Relaxed structures from a DFT study of these cases:
- a 2-atom Ni cluster on θ-TaN(0001), with a full layer of NH in the places of the next N
- a single Ni adatom on θ-TaN(0001), with a full layer of NH in the places of the next N
- a 3-atom Ni cluster on θ-TaN(0001), with a full layer of NH in the places of the next N
- a 4-atom Ni cluster on θ-TaN(0001), with a full layer of NH in the places of the next N
- a 5-atom Ni cluster on θ-TaN(0001), with a full layer of NH in the places of the next N
- a 6-atom Ni cluster on θ-TaN(0001), with a full layer of NH in the places of the next N

They can include metastable forms and reference structures, such as a clean host or a free molecule. Learned potentials proposed many of the starting structures, and made any amorphous part.

A slab (H12N48Ni6Ta48, net moment 4.4 μB), relaxed in PBEsol with the first 36 atoms held:
114
Lattice="10.1499 0 0 -5.0749 8.79 0 0 0 29.4" pbc="T T F"
Ta 0 0 2
Ta 5.075 0 2
Ta 2.537 1.465 2
Ta 7.612 1.465 2
Ta 0 2.93 2
Ta 5.075 2.93 2
Ta -2.538 4.395 2
Ta 2.537 4.395 2
Ta 0 5.86 2
Ta 5.075 5.86 2
Ta -2.538 7.325 2
Ta 2.537 7.325 2
N 3.383 0 3.44
N 8.458 0 3.44
N 0.846 1.465 3.44
N 5.921 1.465 3.44
N -1.692 2.93 3.44
N 3.383 2.93 3.44
N 0.846 4.395 3.44
N 5.921 4.395 3.44
N -1.692 5.86 3.44
N 3.383 5.86 3.44
N -4.229 7.325 3.44
N 0.846 7.325 3.44
Ta 0 0 4.88
Ta 5.075 0 4.88
Ta 2.537 1.465 4.88
Ta 7.612 1.465 4.88
Ta 0 2.93 4.88
Ta 5.075 2.93 4.88
Ta -2.538 4.395 4.88
Ta 2.537 4.395 4.88
Ta 0 5.86 4.88
Ta 5.075 5.86 4.88
Ta -2.538 7.325 4.88
Ta 2.537 7.325 4.88
N 3.384 0 6.309
N 8.458 0.001 6.311
N 0.845 1.463 6.31
N 5.92 1.466 6.312
N -1.692 2.929 6.309
N 3.384 2.928 6.31
N 0.845 4.394 6.309
N 5.919 4.395 6.31
N -1.691 5.86 6.309
N 3.383 5.861 6.309
N 0.846 7.326 6.31
N 5.92 7.325 6.311
Ta 5.075 0.004 7.759
Ta 2.537 1.462 7.758
Ta 7.611 1.469 7.76
Ta 0.001 2.927 7.756
Ta 5.073 2.933 7.763
Ta -2.539 4.396 7.753
Ta 2.542 4.395 7.754
Ta 0.006 5.861 7.756
Ta 5.073 5.861 7.758
Ta -2.537 7.323 7.755
Ta 2.54 7.33 7.758
Ta 5.073 8.787 7.763
N 3.38 -0.001 9.16
N 8.456 0.011 9.165
N 0.844 1.451 9.166
N 5.915 1.487 9.175
N -1.691 2.933 9.157
N 3.386 2.922 9.164
N 0.856 4.386 9.155
N 5.911 4.404 9.175
N -1.687 5.853 9.154
N 3.392 5.862 9.166
N 0.856 7.331 9.164
N 5.914 7.313 9.172
Ta 5.072 0.008 10.622
Ta 2.531 1.445 10.619
Ta 7.603 1.486 10.623
Ta 0.005 2.922 10.616
Ta -2.519 4.403 10.594
Ta 2.531 4.368 10.598
Ta 0.013 5.855 10.616
Ta 5.073 5.863 10.636
Ta -2.521 7.314 10.607
Ta 2.525 7.352 10.626
Ta 5.067 8.785 10.631
Ta 5.064 2.926 10.651
N 0.845 4.39 11.844
N -1.673 5.851 11.837
N 3.292 5.883 11.848
N 0.813 7.323 11.849
N 8.472 0.012 11.945
N 5.929 1.45 11.868
N 0.845 1.461 11.865
N -1.686 2.936 11.859
N -4.14 7.336 11.929
N -1.688 8.785 11.852
N 3.361 2.962 11.955
N 5.94 4.396 11.993
H 6.773 4.122 12.577
H 2.869 2.477 12.731
H 2.964 5.319 12.706
H 8.283 0.55 12.809
H -4.069 7.877 12.816
H 0.786 1.461 12.886
H 5.898 1.451 12.891
H -1.605 2.961 12.879
H 0.875 4.396 12.868
H -1.699 5.876 12.859
H 0.845 7.317 12.871
H -1.67 8.749 12.872
Ni 3.636 7.234 13.18
Ni 4.506 3.831 13.291
Ni 5.6 5.903 13.261
Ni 3.422 5.406 14.639
Ni 4.909 7.029 15.131
Ni 5.466 4.722 15.226

A slab (H12N48Ni6Ta48, net moment 7 μB), relaxed in PBEsol with the first 36 atoms held:
114
Lattice="10.1499 0 0 -5.0749 8.79 0 0 0 29.4" pbc="T T F"
Ta 0 0 2
Ta 5.075 0 2
Ta 2.537 1.465 2
Ta 7.612 1.465 2
Ta 0 2.93 2
Ta 5.075 2.93 2
Ta -2.538 4.395 2
Ta 2.537 4.395 2
Ta 0 5.86 2
Ta 5.075 5.86 2
Ta -2.538 7.325 2
Ta 2.537 7.325 2
N 3.383 0 3.44
N 8.458 0 3.44
N 0.846 1.465 3.44
N 5.921 1.465 3.44
N -1.692 2.93 3.44
N 3.383 2.93 3.44
N 0.846 4.395 3.44
N 5.921 4.395 3.44
N -1.692 5.86 3.44
N 3.383 5.86 3.44
N -4.229 7.325 3.44
N 0.846 7.325 3.44
Ta 0 0 4.88
Ta 5.075 0 4.88
Ta 2.537 1.465 4.88
Ta 7.612 1.465 4.88
Ta 0 2.93 4.88
Ta 5.075 2.93 4.88
Ta -2.538 4.395 4.88
Ta 2.537 4.395 4.88
Ta 0 5.86 4.88
Ta 5.075 5.86 4.88
Ta -2.538 7.325 4.88
Ta 2.537 7.325 4.88
N 8.458 0.001 6.308
N 0.845 1.465 6.308
N 5.92 1.465 6.308
N -1.694 2.932 6.31
N 3.383 2.929 6.308
N 0.848 4.394 6.307
N 5.92 4.396 6.311
N -1.693 5.86 6.309
N 3.387 5.86 6.311
N 0.848 7.326 6.307
N 5.92 7.324 6.311
N -1.694 8.788 6.31
Ta 0 0 7.757
Ta 2.535 1.463 7.757
Ta 7.61 1.467 7.757
Ta -0.001 2.932 7.755
Ta 5.075 2.93 7.757
Ta 2.542 4.394 7.758
Ta 7.609 4.398 7.76
Ta 0 5.86 7.751
Ta 5.078 5.86 7.765
Ta -2.541 7.322 7.76
Ta 2.542 7.326 7.758
Ta -0.001 8.788 7.755
N 0.854 4.399 9.149
N 0.854 7.322 9.149
N 8.456 0.009 9.159
N 0.841 1.469 9.156
N 5.915 1.461 9.156
N -1.697 2.94 9.159
N 3.381 2.921 9.159
N 5.917 4.391 9.162
N -1.687 5.86 9.154
N 3.395 5.86 9.168
N 5.917 7.329 9.162
N -1.697 8.78 9.159
Ta -0.012 0.02 10.606
Ta 2.532 1.451 10.62
Ta 7.606 1.479 10.62
Ta -0.007 2.94 10.608
Ta 5.064 2.909 10.606
Ta -2.535 4.39 10.625
Ta 2.549 4.395 10.62
Ta 0.03 5.86 10.587
Ta 5.071 5.86 10.642
Ta -2.536 7.33 10.625
Ta 2.549 7.325 10.62
Ta -0.007 8.78 10.608
N 8.455 0.008 11.844
N 0.839 1.475 11.842
N 5.914 1.455 11.842
N -1.685 2.933 11.845
N 3.381 2.921 11.844
N 0.851 4.396 11.831
N 0.851 7.325 11.832
N -1.685 8.788 11.845
N 5.901 4.369 11.906
N -1.649 5.86 11.87
N 3.374 5.86 11.857
N 5.901 7.352 11.905
H 5.69 3.953 12.829
H -1.127 5.858 12.792
H -4.455 7.764 12.831
H 8.425 0.031 12.864
H 5.898 1.398 12.864
H 0.825 1.53 12.863
H 3.349 2.898 12.864
H -1.66 3.031 12.881
H 0.77 4.423 12.862
Ni -3.329 5.859 12.89
H 3.358 5.86 12.878
H 0.771 7.3 12.862
H -1.66 8.69 12.881
Ni -2.64 4.703 14.747
Ni -2.686 7.013 14.764
Ni -0.664 3.717 14.923
Ni -0.672 5.898 14.918
Ni -0.755 8.079 14.94

A slab (H12N48Ni6Ta48, net moment 6.1 μB), relaxed in PBEsol with the first 36 atoms held:
114
Lattice="10.1499 0 0 -5.0749 8.79 0 0 0 29.4" pbc="T T F"
Ta 0 0 2
Ta 5.075 0 2
Ta 2.537 1.465 2
Ta 7.612 1.465 2
Ta 0 2.93 2
Ta 5.075 2.93 2
Ta -2.538 4.395 2
Ta 2.537 4.395 2
Ta 0 5.86 2
Ta 5.075 5.86 2
Ta -2.538 7.325 2
Ta 2.537 7.325 2
N 3.383 0 3.44
N 8.458 0 3.44
N 0.846 1.465 3.44
N 5.921 1.465 3.44
N -1.692 2.93 3.44
N 3.383 2.93 3.44
N 0.846 4.395 3.44
N 5.921 4.395 3.44
N -1.692 5.86 3.44
N 3.383 5.86 3.44
N -4.229 7.325 3.44
N 0.846 7.325 3.44
Ta 0 0 4.88
Ta 5.075 0 4.88
Ta 2.537 1.465 4.88
Ta 7.612 1.465 4.88
Ta 0 2.93 4.88
Ta 5.075 2.93 4.88
Ta -2.538 4.395 4.88
Ta 2.537 4.395 4.88
Ta 0 5.86 4.88
Ta 5.075 5.86 4.88
Ta -2.538 7.325 4.88
Ta 2.537 7.325 4.88
N 3.384 0.002 6.308
N 8.457 0 6.309
N 0.846 1.466 6.309
N 5.921 1.465 6.309
N -1.691 2.929 6.308
N 3.383 2.93 6.309
N 0.846 4.394 6.309
N 5.92 4.394 6.307
N -1.691 5.86 6.307
N 3.381 5.86 6.308
N -4.23 7.326 6.307
N 0.846 7.326 6.309
Ta -0.001 0.001 7.758
Ta 5.075 0.001 7.76
Ta 2.537 1.466 7.76
Ta 7.612 1.464 7.76
Ta 0 2.929 7.76
Ta 5.074 2.929 7.758
Ta -2.537 4.394 7.753
Ta 2.536 4.395 7.76
Ta 0.001 5.86 7.758
Ta 5.073 5.86 7.753
Ta -2.537 7.326 7.753
Ta 2.536 7.325 7.76
N 5.921 4.395 9.146
N -1.692 5.86 9.146
N -4.229 7.325 9.146
N 3.383 0 9.153
N 0.847 1.464 9.159
N 5.922 1.466 9.159
N -1.692 2.929 9.152
N 3.383 2.931 9.159
N 0.844 4.394 9.159
N 3.382 5.86 9.153
N 0.844 7.326 9.159
N 3.383 8.788 9.159
Ta 5.073 0.001 10.622
Ta 2.539 1.464 10.622
Ta 7.614 1.466 10.622
Ta -0.002 2.929 10.622
Ta 5.075 2.931 10.614
Ta -2.538 4.395 10.601
Ta 2.537 4.397 10.622
Ta -0.002 5.86 10.614
Ta 5.075 5.86 10.601
Ta -2.538 7.324 10.601
Ta 2.537 7.323 10.622
Ta -5.074 8.788 10.614
N 0.847 1.462 11.844
N 5.922 1.468 11.844
N -1.694 2.934 11.837
N 3.385 2.932 11.844
N 0.842 4.395 11.844
N 5.922 4.397 11.821
N -1.695 5.86 11.821
N 3.387 5.86 11.837
N -4.228 7.322 11.821
N 0.842 7.324 11.844
N -1.694 8.786 11.837
N 3.385 8.787 11.844
H 0.85 1.43 12.865
H 5.925 1.499 12.865
H 3.41 2.951 12.865
H -1.764 3.054 12.871
H 0.814 4.408 12.865
H 5.953 4.45 12.865
H -1.756 5.86 12.865
H 3.526 5.861 12.871
H -4.198 7.271 12.865
H 0.814 7.312 12.865
H -1.765 8.665 12.871
H 3.411 8.768 12.865
Ni 8.03 3.667 14.985
Ni 6.095 4.714 14.977
Ni -2.057 5.865 14.976
Ni 4.222 5.868 14.985
Ni -4.053 7.019 14.975
Ni -2.118 8.064 14.984

A slab (H12N48Ni6Ta48, net moment 4.7 μB), relaxed in PBEsol with the first 36 atoms held:
114
Lattice="10.1499 0 0 -5.0749 8.79 0 0 0 29.4" pbc="T T F"
Ta 0 0 2
Ta 5.075 0 2
Ta 2.537 1.465 2
Ta 7.612 1.465 2
Ta 0 2.93 2
Ta 5.075 2.93 2
Ta -2.538 4.395 2
Ta 2.537 4.395 2
Ta 0 5.86 2
Ta 5.075 5.86 2
Ta -2.538 7.325 2
Ta 2.537 7.325 2
N 3.383 0 3.44
N 8.458 0 3.44
N 0.846 1.465 3.44
N 5.921 1.465 3.44
N -1.692 2.93 3.44
N 3.383 2.93 3.44
N 0.846 4.395 3.44
N 5.921 4.395 3.44
N -1.692 5.86 3.44
N 3.383 5.86 3.44
N -4.229 7.325 3.44
N 0.846 7.325 3.44
Ta 0 0 4.88
Ta 5.075 0 4.88
Ta 2.537 1.465 4.88
Ta 7.612 1.465 4.88
Ta 0 2.93 4.88
Ta 5.075 2.93 4.88
Ta -2.538 4.395 4.88
Ta 2.537 4.395 4.88
Ta 0 5.86 4.88
Ta 5.075 5.86 4.88
Ta -2.538 7.325 4.88
Ta 2.537 7.325 4.88
N 8.459 0 6.309
N 0.846 1.463 6.31
N 5.92 1.465 6.31
N -1.69 2.929 6.308
N 3.383 2.929 6.309
N 0.845 4.396 6.309
N 5.919 4.395 6.31
N -1.691 5.861 6.309
N 3.384 5.862 6.31
N 0.845 7.327 6.31
N 5.92 7.324 6.312
N -1.692 8.789 6.31
Ta 5.073 0.003 7.762
Ta 2.539 1.461 7.757
Ta 7.612 1.468 7.755
Ta 0.006 2.93 7.755
Ta 5.074 2.93 7.758
Ta 2.541 4.396 7.753
Ta 7.611 4.394 7.752
Ta 0.002 5.863 7.755
Ta 5.073 5.857 7.763
Ta -2.539 7.321 7.759
Ta 2.537 7.329 7.757
Ta 5.075 8.786 7.758
N 8.455 0.002 9.159
N 0.856 1.459 9.163
N 5.913 1.477 9.172
N -1.687 2.937 9.152
N 3.392 2.928 9.164
N 0.856 4.404 9.153
N 5.911 4.386 9.175
N -1.692 5.856 9.155
N 3.386 5.869 9.163
N 0.843 7.339 9.164
N 5.915 7.302 9.174
N -1.693 8.779 9.163
Ta 5.068 0.004 10.629
Ta 2.526 1.435 10.623
Ta 7.629 1.476 10.607
Ta 0.012 2.934 10.615
Ta 5.072 2.928 10.634
Ta -2.517 4.387 10.592
Ta 2.531 4.425 10.596
Ta 0.005 5.867 10.614
Ta -2.546 7.302 10.622
Ta 2.53 7.346 10.618
Ta 5.073 8.781 10.621
Ta 5.066 5.863 10.65
N 0.811 1.466 11.847
N -1.672 2.939 11.835
N 3.285 2.908 11.84
N 0.845 4.399 11.842
N 8.464 0.005 11.851
N 6.011 1.457 11.927
N 3.36 5.83 11.95
N -1.685 5.854 11.858
N -4.221 7.341 11.866
N 0.844 7.328 11.863
N -1.68 8.775 11.94
N 5.939 4.391 11.994
H 6.789 4.659 12.561
H 2.949 3.457 12.709
H 2.877 6.309 12.737
H 6.062 0.899 12.807
H -1.864 8.261 12.822
H 8.482 0.045 12.871
H 0.849 1.48 12.869
H 8.451 2.915 12.859
H 0.875 4.394 12.867
H -1.606 5.835 12.879
H 0.786 7.324 12.885
H 5.897 7.339 12.889
Ni 3.62 1.559 13.17
Ni 5.602 2.882 13.259
Ni 4.493 4.933 13.272
Ni 3.371 3.385 14.638
Ni 4.869 1.777 15.126
Ni 5.415 4.073 15.223

A slab (H12N48Ni6Ta48, net moment 4.2 μB), relaxed in PBEsol with the first 36 atoms held:
114
Lattice="10.1499 0 0 -5.0749 8.79 0 0 0 29.4" pbc="T T F"
Ta 0 0 2
Ta 5.075 0 2
Ta 2.537 1.465 2
Ta 7.612 1.465 2
Ta 0 2.93 2
Ta 5.075 2.93 2
Ta -2.538 4.395 2
Ta 2.537 4.395 2
Ta 0 5.86 2
Ta 5.075 5.86 2
Ta -2.538 7.325 2
Ta 2.537 7.325 2
N 3.383 0 3.44
N 8.458 0 3.44
N 0.846 1.465 3.44
N 5.921 1.465 3.44
N -1.692 2.93 3.44
N 3.383 2.93 3.44
N 0.846 4.395 3.44
N 5.921 4.395 3.44
N -1.692 5.86 3.44
N 3.383 5.86 3.44
N -4.229 7.325 3.44
N 0.846 7.325 3.44
Ta 0 0 4.88
Ta 5.075 0 4.88
Ta 2.537 1.465 4.88
Ta 7.612 1.465 4.88
Ta 0 2.93 4.88
Ta 5.075 2.93 4.88
Ta -2.538 4.395 4.88
Ta 2.537 4.395 4.88
Ta 0 5.86 4.88
Ta 5.075 5.86 4.88
Ta -2.538 7.325 4.88
Ta 2.537 7.325 4.88
N 3.384 0 6.31
N 8.458 0 6.308
N 0.848 1.467 6.308
N 5.92 1.465 6.31
N -1.692 2.93 6.31
N 3.382 2.931 6.31
N 0.846 4.394 6.31
N 5.921 4.395 6.31
N -1.693 5.859 6.309
N 3.383 5.86 6.31
N -4.228 7.323 6.308
N 0.845 7.325 6.309
Ta 0.003 -0.001 7.749
Ta 5.077 0 7.76
Ta 2.542 1.467 7.757
Ta 7.611 1.463 7.756
Ta -0.001 2.926 7.758
Ta 5.075 2.932 7.757
Ta 2.535 4.399 7.76
Ta 7.611 4.391 7.759
Ta 0 5.858 7.755
Ta 5.074 5.862 7.758
Ta -2.533 7.323 7.757
Ta 2.535 7.326 7.757
N 0.852 1.47 9.15
N 5.921 1.467 9.172
N 3.387 2.944 9.159
N 8.45 2.915 9.169
N 0.841 4.395 9.162
N 5.917 4.397 9.162
N -1.689 5.847 9.159
N 3.377 5.876 9.17
N -4.221 7.317 9.15
N 0.845 7.326 9.171
N -1.674 8.789 9.167
N 3.374 8.785 9.161
Ta 0.029 0.002 10.58
Ta 5.067 0.006 10.632
Ta 2.547 1.474 10.619
Ta 7.605 1.463 10.63
Ta 0 2.924 10.624
Ta 5.058 2.952 10.61
Ta 2.531 4.408 10.63
Ta 7.61 4.382 10.624
Ta -0.013 5.835 10.605
Ta 5.075 5.866 10.622
Ta -2.529 7.316 10.621
Ta 2.532 7.327 10.628
N 8.562 0.015 11.839
N 0.859 1.461 11.834
N -4.225 7.33 11.84
N 5.913 1.456 11.936
N -1.674 2.921 11.932
N 3.374 2.933 11.855
N 0.838 4.391 11.855
N 5.92 4.397 11.859
N -1.7 5.853 11.86
N 3.384 5.854 11.942
N -1.727 8.789 11.852
N 0.838 7.329 11.978
H 0.292 6.661 12.588
H 5.633 2.159 12.657
H 3.786 8.468 12.827
H 3.349 0.011 12.875
H 0.801 1.424 12.856
H 3.337 2.929 12.877
H -1.655 3.293 12.911
H 0.867 4.391 12.878
H 5.953 4.417 12.883
H 3.778 5.628 12.892
H -1.754 5.854 12.882
H 5.886 7.384 12.864
Ni 6.071 0.032 13.246
Ni 8.001 1.393 13.262
Ni 2.397 6.953 13.297
Ni 3.344 8.483 14.775
Ni 6.709 1.137 15.173
Ni 1.309 7.646 15.223

A slab (H12N48Ni6Ta48, net moment 2.6 μB), relaxed in PBEsol with the first 36 atoms held:
114
Lattice="10.1499 0 0 -5.0749 8.79 0 0 0 29.4" pbc="T T F"
Ta 0 0 2
Ta 5.075 0 2
Ta 2.537 1.465 2
Ta 7.612 1.465 2
Ta 0 2.93 2
Ta 5.075 2.93 2
Ta -2.538 4.395 2
Ta 2.537 4.395 2
Ta 0 5.86 2
Ta 5.075 5.86 2
Ta -2.538 7.325 2
Ta 2.537 7.325 2
N 3.383 0 3.44
N 8.458 0 3.44
N 0.846 1.465 3.44
N 5.921 1.465 3.44
N -1.692 2.93 3.44
N 3.383 2.93 3.44
N 0.846 4.395 3.44
N 5.921 4.395 3.44
N -1.692 5.86 3.44
N 3.383 5.86 3.44
N -4.229 7.325 3.44
N 0.846 7.325 3.44
Ta 0 0 4.88
Ta 5.075 0 4.88
Ta 2.537 1.465 4.88
Ta 7.612 1.465 4.88
Ta 0 2.93 4.88
Ta 5.075 2.93 4.88
Ta -2.538 4.395 4.88
Ta 2.537 4.395 4.88
Ta 0 5.86 4.88
Ta 5.075 5.86 4.88
Ta -2.538 7.325 4.88
Ta 2.537 7.325 4.88
N 3.384 0.002 6.307
N 0.845 1.465 6.311
N 5.923 1.467 6.307
N -1.692 2.929 6.31
N 3.382 2.93 6.309
N 0.846 4.394 6.308
N 5.92 4.395 6.309
N -1.691 5.858 6.306
N 3.382 5.86 6.311
N 0.847 7.325 6.31
N 5.919 7.326 6.306
N 3.382 8.789 6.311
Ta -2.538 7.327 7.746
Ta 5.077 0.001 7.751
Ta 2.531 1.464 7.759
Ta 7.615 1.465 7.759
Ta 0 2.929 7.759
Ta 5.074 2.932 7.756
Ta -2.537 4.397 7.755
Ta 2.535 4.393 7.757
Ta 0.003 5.86 7.751
Ta 5.073 5.86 7.757
Ta 2.539 7.321 7.765
Ta 5.073 8.788 7.758
N 3.374 0.002 9.149
N 5.926 1.472 9.149
N 0.841 4.397 9.15
N -1.69 5.861 9.142
N -4.226 7.322 9.148
N 0.835 1.461 9.165
N -1.686 2.939 9.166
N 3.368 2.93 9.168
N 5.921 4.406 9.158
N 3.387 5.854 9.17
N 0.852 7.318 9.155
N 3.392 8.777 9.179
Ta 5.08 0.022 10.589
Ta 2.519 1.464 10.627
Ta 7.616 1.463 10.618
Ta -0.008 2.928 10.639
Ta 5.064 2.929 10.61
Ta -2.541 4.403 10.618
Ta 2.53 4.383 10.631
Ta 0.009 5.867 10.637
Ta 5.082 5.86 10.624
Ta -2.537 7.33 10.608
Ta 2.547 7.31 10.644
Ta 5.068 8.782 10.646
N 3.442 0.034 11.818
N 5.919 1.474 11.832
N 3.399 2.903 11.846
N 8.439 2.917 11.848
N 0.771 4.376 11.845
N 5.912 4.359 11.845
N 0.835 7.414 11.838
N 8.423 0.005 11.863
N -1.677 5.835 11.86
N 5.951 7.259 11.871
N 0.861 1.42 11.953
N 3.359 5.858 11.969
H 0.677 1.994 12.797
H 3.964 5.953 12.809
H -1.641 8.778 12.847
H 8.432 0.011 12.887
H 5.899 1.458 12.852
H 3.381 2.907 12.868
H 8.429 2.962 12.871
H 5.935 4.323 12.868
H 0.776 7.481 12.861
Ni 1.838 5.247 13.024
Ni -2.899 6.523 13.092
Ni -4.153 8.61 13.155
Ni -0.492 5.468 13.289
H 0.797 5.151 14.224
H 1.042 0.233 14.695
H -0.592 5.891 14.817
Ni -2.908 7.863 14.916
Ni -2.108 5.802 15.091

A slab (H12N48Ni6Ta48, net moment 4.1 μB), relaxed in r2SCAN+rVV10 with the first 36 atoms held:
114
Lattice="10.1499 0 0 -5.0749 8.79 0 0 0 29.4" pbc="T T F"
Ta 0 0 2
Ta 5.075 0 2
Ta 2.537 1.465 2
Ta 7.612 1.465 2
Ta 0 2.93 2
Ta 5.075 2.93 2
Ta -2.538 4.395 2
Ta 2.537 4.395 2
Ta 0 5.86 2
Ta 5.075 5.86 2
Ta -2.538 7.325 2
Ta 2.537 7.325 2
N 3.383 0 3.44
N 8.458 0 3.44
N 0.846 1.465 3.44
N 5.921 1.465 3.44
N -1.692 2.93 3.44
N 3.383 2.93 3.44
N 0.846 4.395 3.44
N 5.921 4.395 3.44
N -1.692 5.86 3.44
N 3.383 5.86 3.44
N -4.229 7.325 3.44
N 0.846 7.325 3.44
Ta 0 0 4.88
Ta 5.075 0 4.88
Ta 2.537 1.465 4.88
Ta 7.612 1.465 4.88
Ta 0 2.93 4.88
Ta 5.075 2.93 4.88
Ta -2.538 4.395 4.88
Ta 2.537 4.395 4.88
Ta 0 5.86 4.88
Ta 5.075 5.86 4.88
Ta -2.538 7.325 4.88
Ta 2.537 7.325 4.88
N 8.457 0.002 6.315
N 0.845 1.466 6.313
N 5.921 1.465 6.314
N -1.693 2.931 6.316
N 3.383 2.93 6.314
N 0.847 4.395 6.315
N 5.922 4.395 6.314
N -1.693 5.859 6.317
N 3.384 5.86 6.314
N -4.229 7.325 6.315
N 0.845 7.324 6.314
N -1.693 8.788 6.314
Ta 10.148 0.002 7.766
Ta 2.536 1.463 7.766
Ta 7.609 1.469 7.772
Ta 0 2.932 7.769
Ta 5.076 2.931 7.767
Ta -2.538 4.395 7.775
Ta 2.542 4.396 7.772
Ta 0.001 5.857 7.768
Ta 5.076 5.86 7.768
Ta -2.539 7.32 7.773
Ta 2.538 7.326 7.766
Ta -0.002 8.788 7.767
N 8.449 0.009 9.182
N 0.841 1.465 9.173
N 5.915 1.462 9.178
N -1.693 2.937 9.187
N 3.385 2.932 9.18
N 0.862 4.394 9.185
N 5.919 4.398 9.182
N -1.69 5.851 9.187
N 3.388 5.863 9.178
N 0.848 7.324 9.176
N 5.917 7.329 9.18
N -1.695 8.778 9.18
Ta 10.138 0.005 10.629
Ta 2.532 1.46 10.629
Ta 0.005 2.932 10.629
Ta 5.068 2.921 10.623
Ta 0.01 5.856 10.63
Ta 5.072 5.877 10.631
Ta 2.528 7.328 10.63
Ta -0.005 8.78 10.629
Ta 7.611 1.46 10.662
Ta -2.521 4.394 10.663
Ta 2.538 4.404 10.669
Ta -2.532 7.325 10.663
N 3.391 0.013 11.88
N 0.842 1.463 11.869
N 5.921 1.481 11.945
N 3.391 2.903 11.883
N 0.827 4.391 11.891
N -4.223 7.324 11.938
N 0.842 7.326 11.876
N 3.389 8.776 11.89
N 8.459 2.921 11.951
N 5.885 4.397 11.964
N 3.429 5.839 11.987
N -1.687 5.861 11.952
H 3.308 6.601 12.671
H 5.626 1.053 12.822
H -1.207 2.938 12.847
H 5.188 4.354 12.751
H 5.652 7.733 12.832
H 3.367 0.006 12.893
H 8.443 0.06 12.902
H 0.878 1.472 12.881
H 3.43 2.675 12.88
H 0.819 4.38 12.906
H -1.214 5.826 12.854
H 0.848 7.322 12.89
Ni 6.736 2.988 13.183
Ni 6.745 5.828 13.179
Ni 3.455 4.745 13.628
Ni 4.996 3.42 14.734
Ni 5.144 5.734 14.883
Ni 7.073 4.413 14.999

A slab (H12N48Ni6Ta48, net moment 5.7 μB), relaxed in RPBE with the first 36 atoms held:
114
Lattice="10.1499 0 0 -5.0749 8.79 0 0 0 29.4" pbc="T T F"
Ta 0 0 2
Ta 5.075 0 2
Ta 2.537 1.465 2
Ta 7.612 1.465 2
Ta 0 2.93 2
Ta 5.075 2.93 2
Ta -2.538 4.395 2
Ta 2.537 4.395 2
Ta 0 5.86 2
Ta 5.075 5.86 2
Ta -2.538 7.325 2
Ta 2.537 7.325 2
N 3.383 0 3.44
N 8.458 0 3.44
N 0.846 1.465 3.44
N 5.921 1.465 3.44
N -1.692 2.93 3.44
N 3.383 2.93 3.44
N 0.846 4.395 3.44
N 5.921 4.395 3.44
N -1.692 5.86 3.44
N 3.383 5.86 3.44
N -4.229 7.325 3.44
N 0.846 7.325 3.44
Ta 0 0 4.88
Ta 5.075 0 4.88
Ta 2.537 1.465 4.88
Ta 7.612 1.465 4.88
Ta 0 2.93 4.88
Ta 5.075 2.93 4.88
Ta -2.538 4.395 4.88
Ta 2.537 4.395 4.88
Ta 0 5.86 4.88
Ta 5.075 5.86 4.88
Ta -2.538 7.325 4.88
Ta 2.537 7.325 4.88
N 3.383 0.001 6.335
N 8.458 0 6.336
N 0.846 1.465 6.336
N 5.921 1.465 6.336
N -1.692 2.929 6.335
N 3.383 2.93 6.336
N 0.846 4.395 6.336
N 5.92 4.395 6.335
N -1.692 5.86 6.335
N 3.382 5.86 6.335
N -4.229 7.325 6.335
N 0.846 7.325 6.336
Ta 0 0 7.814
Ta 5.075 0 7.815
Ta 2.538 1.465 7.815
Ta 7.612 1.464 7.815
Ta 0 2.929 7.815
Ta 5.075 2.93 7.814
Ta -2.537 4.394 7.813
Ta 2.537 4.395 7.815
Ta 0 5.86 7.814
Ta 5.074 5.86 7.813
Ta -2.537 7.326 7.813
Ta 2.537 7.325 7.815
N 3.383 0 9.24
N 0.847 1.464 9.241
N 5.922 1.466 9.241
N -1.692 2.93 9.24
N 3.384 2.931 9.241
N 0.844 4.395 9.241
N 5.921 4.396 9.237
N -1.693 5.86 9.237
N 3.383 5.86 9.239
N -4.229 7.324 9.237
N 0.845 7.325 9.241
N 3.383 8.789 9.241
Ta 5.075 0.002 10.728
Ta 2.539 1.466 10.728
Ta 7.614 1.464 10.728
Ta 0 2.928 10.728
Ta 5.076 2.932 10.726
Ta -2.537 4.394 10.72
Ta 2.536 4.396 10.728
Ta -0.002 5.86 10.726
Ta 5.074 5.86 10.721
Ta -2.537 7.326 10.721
Ta 2.536 7.324 10.728
Ta -5.074 8.788 10.725
N 0.847 1.463 11.981
N 5.921 1.467 11.981
N -1.693 2.932 11.978
N 3.385 2.932 11.981
N 0.844 4.395 11.981
N 5.922 4.397 11.973
N -1.694 5.86 11.973
N 3.386 5.86 11.978
N -4.228 7.323 11.973
N 0.844 7.325 11.981
N -1.693 8.788 11.978
N 3.385 8.788 11.981
H 0.848 1.447 12.998
H 5.922 1.481 12.999
H 3.396 2.941 12.999
H 8.429 2.979 12.998
H 0.832 4.401 12.998
H 5.939 4.425 12.995
H -1.729 5.86 12.995
H 3.441 5.861 12.997
H -4.212 7.295 12.995
H 0.832 7.32 12.998
H -1.721 8.742 12.998
H 3.397 8.777 12.998
Ni 5.99 4.706 15.85
Ni -2.11 5.883 15.84
Ni 5.996 7.07 15.834
Ni 7.973 3.627 15.94
Ni 4.071 5.893 15.947
Ni -2.167 8.138 15.957
